Relaxed point defects in Hf2N2Po (C2/c)

Each is one defect in a periodic cell, named by the atoms that it adds and removes. Nearby atoms may have rearranged, and its site needn't be the most stable one. Unless it was free, the lattice is the bulk crystal's, which may come from another functional.

Hf in place of one N atom (Hf25N23Po12, charge +1), loosely relaxed in r2SCAN:
60
Lattice="4.6837 -6.1358 7.0148 4.6837 6.1358 7.0148 -8.6705 -6.1358 7.0311" pbc="T T T"
Po -0.499 -0.56 1.76
Hf 1.197 -0.179 4.225
N 1.922 -2.099 4.335
Po -1.463 -3.267 5.289
N 1.867 -4.113 6.236
N 1.822 0.011 6.23
Hf -4.286 -4.116 6.432
Hf 2.388 -2.062 6.395
Hf 2.4 2.023 6.452
Hf -6.364 -6.214 7.616
Hf 0.294 -4.116 7.668
Hf 0.262 -0.009 7.685
N 0.883 -6.158 7.833
N -5.827 -4.119 7.845
N 0.838 -2.053 7.823
N 0.88 2.029 7.863
Po -2.392 -5.046 8.676
Po 4.093 -1.994 8.778
Po -2.534 -0.895 8.787
Po 4.212 1.682 8.766
Hf 5.831 -4.177 9.304
N 0.839 -8.191 9.728
N 0.809 -4.101 9.716
N 0.799 -0.008 9.721
N -5.997 -5.996 9.771
Hf -5.241 -8.182 9.903
Hf 1.393 -6.144 9.903
Hf -4.89 -4.13 9.866
Hf 1.329 -2.059 9.906
Hf 1.399 2.029 9.933
Hf -0.709 -8.205 11.182
Hf -0.739 -4.118 11.202
Hf -0.733 0.001 11.2
Hf 6.002 2.026 11.189
Hf 5.86 -1.941 11.254
N -0.116 -6.153 11.351
N -0.166 -2.078 11.359
N 6.562 -0.018 11.363
N -0.123 2.026 11.354
Po -3.479 -7.363 12.259
Po 3.22 -5.263 12.284
Po -3.471 -3.271 12.353
Po 3.141 -1.193 12.353
N -0.149 -8.194 13.205
N -0.16 -4.125 13.235
N 6.5 -2.105 13.236
N -0.137 -0.036 13.197
Hf 0.442 -6.161 13.4
Hf 0.446 -2.073 13.39
Hf 7.098 -0.018 13.418
Hf -1.706 -8.176 14.623
Hf -1.65 -4.119 14.732
Hf 4.952 -2.077 14.715
N -1.099 -6.167 14.881
N -1.062 -2.071 14.888
Po 2.209 -2.944 15.807
N -1.369 -8.384 16.767
N -1.115 -4.13 16.77
Hf -0.6 -6.232 16.912
Po 1.205 -5.358 19.309

Hf in place of one N atom (Hf25N23Po12, charge +3), loosely relaxed in r2SCAN:
60
Lattice="4.6837 -6.1358 7.0148 4.6837 6.1358 7.0148 -8.6705 -6.1358 7.0311" pbc="T T T"
Po -0.453 -0.636 1.742
Hf 1.159 -0.189 4.233
N 1.905 -2.097 4.316
Po -1.472 -3.275 5.287
N 1.867 -4.106 6.227
N 1.802 0.023 6.206
Hf -4.273 -4.093 6.398
Hf 2.386 -2.056 6.382
Hf 2.405 2.015 6.486
Hf -6.324 -6.216 7.581
Hf 0.298 -4.109 7.673
Hf 0.255 -0.01 7.692
N 0.902 -6.152 7.833
N -5.839 -4.113 7.83
N 0.848 -2.045 7.818
N 0.889 2.034 7.868
Po -2.412 -5.139 8.685
Po 4.088 -2.009 8.787
Po -2.558 -0.97 8.789
Po 4.217 1.603 8.78
Hf 5.809 -4.174 9.286
N 0.842 -8.184 9.736
N 0.786 -4.099 9.724
N 0.786 -0.006 9.724
N -6.032 -5.883 9.795
Hf -4.822 -4.118 9.82
Hf -5.231 -8.198 9.915
Hf 1.389 -6.134 9.915
Hf 1.312 -2.059 9.914
Hf 1.4 2.029 9.936
Hf -0.72 -8.197 11.167
Hf -0.766 -4.115 11.205
Hf -0.74 -0.001 11.198
Hf 6.006 2.026 11.185
Hf 5.865 -1.898 11.296
N -0.127 -6.146 11.351
N -0.173 -2.081 11.37
N 6.584 -0.016 11.365
N -0.121 2.031 11.361
Po -3.497 -7.307 12.239
Po 3.209 -5.275 12.284
Po -3.498 -3.229 12.324
Po 3.139 -1.182 12.346
N -0.163 -8.19 13.197
N -0.176 -4.123 13.238
N 6.507 -2.109 13.221
N -0.12 -0.036 13.194
Hf 0.439 -6.156 13.39
Hf 0.455 -2.081 13.389
Hf 7.116 0.006 13.434
Hf -1.7 -8.163 14.606
Hf -1.647 -4.122 14.738
Hf 4.957 -2.069 14.726
N -1.103 -6.171 14.901
N -1.063 -2.053 14.913
Po 2.228 -3.002 15.801
N -1.372 -8.441 16.777
N -1.078 -4.128 16.781
Hf -0.571 -6.222 16.916
Po 1.214 -5.311 19.339

Hf in place of one N atom (Hf25N23Po12, charge +5), loosely relaxed in r2SCAN:
60
Lattice="4.6837 -6.1358 7.0148 4.6837 6.1358 7.0148 -8.6705 -6.1358 7.0311" pbc="T T T"
Hf 0.77 -0.806 3.992
N 2.219 -2.152 4.29
Po -1.211 -3.104 5.19
N 1.604 0.182 5.876
N 1.968 -3.915 6.272
Hf 2.535 -1.851 6.348
Hf -4.246 -4.079 6.419
Hf 2.63 1.866 6.597
N 1.013 -6.14 7.711
Hf 0.356 -3.99 7.65
Hf 0.276 0.031 7.717
Hf -6.503 -6.033 7.767
N -5.722 -4.041 7.846
N 0.999 -1.908 7.83
N 1.126 2.035 7.949
Po 4.065 4.756 8.485
Po -2.502 -4.991 8.737
Po -2.486 -0.916 8.745
Po 4.166 -3.169 8.813
Po 4.367 0.799 9.001
N 0.838 -8.171 9.684
N 0.775 -4.044 9.674
N 0.806 0.029 9.739
Hf 1.378 -6.145 9.821
Hf -5.155 -3.957 9.805
Hf -4.897 -8.487 9.924
Hf 1.421 -2.003 9.936
N -6.672 -5.41 10.012
Hf 1.526 2.033 9.973
Hf -0.684 -8.193 11.13
Hf 5.716 -1.515 11.051
Hf -0.731 -4.047 11.187
Hf -0.715 0.041 11.211
Hf 6.13 2.036 11.196
N -0.13 -6.12 11.304
Hf 5.404 -4.289 11.276
N -0.11 -2.015 11.384
N -0.001 2.054 11.378
N 6.84 0.086 11.552
Po -3.471 -7.079 12.32
Po 3.042 -5.387 12.312
Po -3.502 -3.112 12.285
Po 3.078 -1.057 12.386
N 6.215 -2.778 12.627
N -0.221 -8.18 13.213
N -0.249 -4.058 13.269
N -0.3 0.026 13.284
Hf 0.336 -6.138 13.378
Hf 0.368 -1.959 13.453
Hf 7.372 0.361 13.507
Hf -1.77 -8.156 14.635
Hf 5.109 -2.12 14.59
Hf -1.703 -4.112 14.733
N -1.088 -6.16 14.908
N -1.024 -1.916 15.117
Po 2.409 -3.004 15.653
N -0.99 -4.195 16.731
N -1.352 -8.192 16.79
Hf -0.4 -6.23 16.908
Po 1.353 -5.001 19.325

Hf in place of one N atom (Hf25N23Po12, charge -1), relaxed in r2SCAN:
60
Lattice="4.6837 -6.1358 7.0148 4.6837 6.1358 7.0148 -8.6705 -6.1358 7.0311" pbc="T T T"
Po -0.508 -0.746 1.803
Hf 1.118 1.107 3.784
N 1.711 -2.136 4.177
Hf -0.025 -1.236 4.717
Po -1.492 -3.646 5.201
N 1.515 0.126 5.811
N 1.926 -4.028 6.202
Hf 2.335 -1.935 6.247
Hf -4.256 -4.013 6.34
Hf 2.349 2.029 6.33
Hf 0.32 -0.049 7.65
Hf -6.348 -6.023 7.68
Hf 0.44 -3.919 7.676
N 0.879 -6.041 7.822
N -5.702 -4.002 7.795
N 0.849 2.029 7.839
N 1.29 -1.915 8.01
Po -2.362 -4.849 8.688
Po -2.394 -0.762 8.705
Po 4.187 1.176 8.738
Po 4.417 -2.935 8.959
N 0.83 -8.123 9.708
N -5.894 -5.914 9.728
N 0.864 -3.994 9.746
Hf -4.984 -4.002 9.817
N 0.858 0.033 9.798
Hf 1.381 2.052 9.837
Hf -5.376 -8.044 9.914
Hf 1.378 -6.062 9.871
Hf 1.543 -1.971 10.027
Hf -0.711 -8.126 11.131
Hf 6.051 1.933 11.136
Hf -0.717 -3.99 11.188
Hf 6.181 -2.109 11.178
Hf -0.688 0.036 11.181
N -0.177 -6.063 11.319
N 6.705 -0.026 11.345
N -0.159 2.099 11.319
N -0.1 -1.995 11.394
Po -3.566 -7.464 12.362
Po 3.046 -5.051 12.385
Po -3.443 -3.369 12.358
Po 3.259 -1.238 12.363
N -0.152 -8.116 13.187
N -0.133 0.062 13.235
N -0.18 -4.022 13.253
N 6.642 -2.037 13.315
Hf 0.386 -6.073 13.353
Hf 0.425 -1.969 13.437
Hf 7.121 0.026 13.406
Hf 5.044 -2.018 14.644
Hf -1.642 -8.141 14.725
Hf -1.675 -4.053 14.719
N -1.089 -6.09 14.867
N -1.151 -1.943 14.882
Po 2.155 -2.735 15.834
N -0.956 -8.15 16.727
N -1.087 -4.051 16.744
Hf -0.464 -6.107 16.911
Po 1.233 -5.413 19.354

Hf in place of one N atom (Hf25N23Po12, charge +2, atomic moments summing to 0.8 μB), loosely relaxed in r2SCAN:
60
Lattice="4.6837 -6.1358 7.0148 4.6837 6.1358 7.0148 -8.6705 -6.1358 7.0311" pbc="T T T"
Po -0.478 -0.581 1.753
Hf 1.194 -0.197 4.231
N 1.923 -2.105 4.33
Po -1.469 -3.264 5.299
N 1.864 -4.113 6.236
N 1.82 0.01 6.218
Hf -4.288 -4.109 6.418
Hf 2.395 -2.067 6.396
Hf 2.405 2.02 6.465
Hf -6.348 -6.228 7.602
Hf 0.289 -4.117 7.673
Hf 0.26 -0.013 7.687
N 0.893 -6.158 7.836
N -5.854 -4.117 7.833
N 0.849 -2.053 7.823
N 0.888 2.028 7.864
Po -2.422 -5.064 8.697
Po 4.096 -1.983 8.781
Po -2.537 -0.922 8.783
Po 4.214 1.687 8.759
Hf 5.806 -4.182 9.295
N 0.842 -8.191 9.731
N 0.804 -4.102 9.719
N 0.797 -0.009 9.721
N -6.009 -5.985 9.768
Hf -5.224 -8.211 9.905
Hf 1.393 -6.143 9.912
Hf -4.916 -4.122 9.89
Hf 1.329 -2.06 9.912
Hf 1.403 2.027 9.937
Hf -0.714 -8.204 11.174
Hf -0.748 -4.119 11.197
Hf -0.737 -0.003 11.195
Hf 5.992 2.029 11.196
Hf 5.864 -1.909 11.271
N -0.117 -6.153 11.352
N -0.164 -2.081 11.362
N 6.571 -0.012 11.362
N -0.121 2.025 11.36
Po -3.479 -7.342 12.255
Po 3.229 -5.265 12.268
Po -3.482 -3.246 12.347
Po 3.146 -1.182 12.351
N -0.157 -8.193 13.205
N -0.167 -4.127 13.232
N 6.502 -2.105 13.226
N -0.135 -0.041 13.197
Hf 0.449 -6.157 13.395
Hf 0.456 -2.081 13.387
Hf 7.106 -0.008 13.424
Hf -1.706 -8.16 14.611
Hf -1.652 -4.124 14.724
Hf 4.952 -2.077 14.719
N -1.097 -6.165 14.886
N -1.061 -2.073 14.896
Po 2.218 -2.974 15.802
N -1.372 -8.378 16.763
N -1.109 -4.132 16.771
Hf -0.579 -6.214 16.913
Po 1.209 -5.339 19.313

Hf in place of one N atom (Hf25N23Po12, charge +4, atomic moments summing to 0.7 μB), loosely relaxed in r2SCAN:
60
Lattice="4.6837 -6.1358 7.0148 4.6837 6.1358 7.0148 -8.6705 -6.1358 7.0311" pbc="T T T"
N 1.92 0.587 2.922
Hf 0.752 -0.842 3.986
N 2.216 -2.169 4.306
Hf 0.799 1.786 4.354
Po -1.216 -3.202 5.196
N 1.63 0.181 5.887
N 1.984 -3.931 6.285
Hf 2.547 -1.852 6.345
Hf -4.307 -4.089 6.453
Hf 2.669 1.894 6.623
Hf 0.374 -3.996 7.647
N 1.007 -6.144 7.717
Hf 0.303 0.038 7.727
Hf -6.555 -6.054 7.788
N -5.812 -4.038 7.848
N 1.009 -1.911 7.832
N 1.132 2.029 7.967
Po 4.031 4.712 8.466
Po -2.431 -0.879 8.699
Po -2.562 -4.931 8.77
Po 4.181 -3.155 8.862
Po 4.384 0.812 9.009
N 0.843 -8.169 9.706
N 0.776 -4.039 9.676
Hf 1.361 -6.144 9.827
Hf -5.297 -3.944 9.837
N 0.828 0.03 9.755
Hf -4.925 -8.46 9.915
Hf 1.433 -2.002 9.934
Hf 1.523 2.034 9.988
Hf 5.826 -1.601 11.018
Hf -0.684 -8.193 11.136
Hf -0.737 -4.026 11.18
Hf -0.715 0.045 11.206
Hf 6.138 2.016 11.197
N -0.155 -6.109 11.3
N -0.107 -2.004 11.376
N -0.012 2.057 11.385
N 6.862 0.076 11.534
Po -3.478 -7.091 12.293
Po 3.045 -5.453 12.305
Po -3.491 -3.1 12.275
Po 3.114 -1.141 12.378
N 6.211 -2.727 12.73
N -0.216 -8.167 13.222
N -0.234 -4.033 13.25
N -0.313 0.028 13.28
Hf 0.337 -6.113 13.363
Hf 0.377 -1.938 13.444
Hf 7.371 0.336 13.488
Hf -1.765 -8.112 14.628
Hf 5.105 -2.123 14.584
Hf -1.707 -4.081 14.709
N -1.088 -6.104 14.87
N -1.034 -1.913 15.094
Po 2.405 -2.957 15.673
N -1.245 -8.095 16.714
N -1.015 -4.164 16.713
Hf -0.369 -6.178 16.882
Po 1.34 -5.009 19.298

Hf in place of one Po atom (Hf25N24Po11, charge +2), loosely relaxed in r2SCAN:
60
Lattice="4.6837 -6.1358 7.0148 4.6837 6.1358 7.0148 -8.6705 -6.1358 7.0311" pbc="T T T"
Po -0.503 -0.664 1.758
Hf 1.252 0.029 4.202
N 1.812 2.066 4.306
N 1.852 -2.025 4.377
Po -1.435 -3.356 5.323
N 1.768 0.075 6.22
Hf -4.35 -4.077 6.413
N 2.152 -4.066 6.374
Hf 2.395 -1.941 6.422
Hf 2.409 2.061 6.399
Hf 4.561 -3.97 7.389
Hf -6.398 -6.193 7.692
Hf 0.368 -4.062 7.707
Hf 0.264 0.03 7.713
N 0.85 -6.129 7.842
N -6.166 -4.075 7.775
N 0.9 -2.002 7.88
N 0.886 2.064 7.893
Po -2.544 -4.743 8.768
Po -2.492 -0.692 8.802
Po 4.194 1.151 8.825
N -5.873 -6.129 9.735
N 0.853 -4.068 9.736
N 0.864 0.017 9.748
N 0.861 -8.172 9.76
Hf -5.302 -8.185 9.909
Hf 1.382 -6.122 9.924
Hf -5.39 -4.067 9.868
Hf 1.452 -2.031 9.918
Hf 1.466 2.047 9.921
Hf -0.665 -8.179 11.2
Hf -0.721 -4.06 11.179
Hf 5.908 -2.022 11.204
Hf -0.651 0.007 11.175
N -0.1 -2.034 11.344
Hf 6.015 2.064 11.254
N -0.162 -6.121 11.352
N 6.531 0.012 11.397
N -0.096 2.052 11.377
Po -3.519 -3.462 12.243
Po 3.206 -1.352 12.234
Po 3.174 -5.352 12.285
Po -3.536 -7.714 12.439
N -0.19 -4.067 13.217
N 6.456 -2.081 13.224
N -0.16 -8.164 13.277
N -0.177 -0.003 13.266
Hf 0.419 -6.088 13.408
Hf 0.421 -2.048 13.405
Hf 7.074 -0.045 13.424
Hf -1.723 -8.096 14.704
Hf -1.749 -4.075 14.693
Hf 4.96 -2.064 14.72
N -1.105 -6.059 14.86
N -1.106 -2.08 14.878
Po 2.184 -2.656 15.857
N -1.244 -8.142 16.74
N -1.208 -4.07 16.78
Hf -0.636 -6.119 16.896
Po 1.233 -5.639 19.182

Hf in place of one Po atom (Hf25N24Po11, charge +3, atomic moments summing to 0.4 μB), loosely relaxed in r2SCAN:
60
Lattice="4.6837 -6.1358 7.0148 4.6837 6.1358 7.0148 -8.6705 -6.1358 7.0311" pbc="T T T"
Po -0.501 -0.605 1.748
Hf 1.244 0.042 4.193
N 1.812 2.072 4.312
N 1.833 -2.026 4.362
Po -1.44 -3.368 5.348
N 1.755 0.078 6.212
Hf -4.327 -4.083 6.408
N 2.174 -4.059 6.386
Hf 2.368 -1.936 6.377
Hf 2.413 2.051 6.408
Hf 4.607 -3.986 7.276
Hf -6.398 -6.19 7.689
Hf 0.372 -4.056 7.716
Hf 0.26 0.032 7.716
N 0.85 -6.124 7.848
N -6.195 -4.071 7.765
N 0.92 -1.996 7.887
N 0.892 2.065 7.9
Po -2.539 -4.796 8.771
Po -2.498 -0.744 8.812
Po 4.201 1.082 8.821
N -5.878 -6.125 9.729
N 0.845 -4.062 9.746
N 0.867 -8.169 9.766
N 0.848 0.025 9.755
Hf -5.309 -8.185 9.898
Hf 1.38 -6.114 9.934
Hf -5.398 -4.06 9.864
Hf 1.396 -2.017 9.949
Hf 1.473 2.044 9.929
Hf -0.66 -8.178 11.197
Hf -0.739 -4.065 11.182
Hf -0.661 0.019 11.184
Hf 6.01 2.051 11.245
Hf 5.943 -2.008 11.259
N -0.166 -6.12 11.355
N -0.123 -2.03 11.355
N 6.55 0.019 11.415
N -0.087 2.056 11.383
Po 3.218 -1.372 12.199
Po 3.171 -5.359 12.301
Po -3.531 -3.436 12.254
Po -3.554 -7.659 12.486
N -0.191 -4.062 13.215
N -0.137 -8.165 13.273
N 6.477 -2.079 13.251
N -0.175 0 13.267
Hf 0.436 -6.075 13.402
Hf 0.418 -2.049 13.417
Hf 7.08 -0.033 13.446
Hf -1.678 -8.089 14.67
Hf -1.754 -4.078 14.682
Hf 4.963 -2.063 14.738
N -1.091 -6.053 14.848
N -1.111 -2.079 14.876
Po 2.182 -2.728 15.872
N -1.271 -8.136 16.728
N -1.224 -4.07 16.772
Hf -0.642 -6.121 16.883
Po 1.239 -5.643 19.133
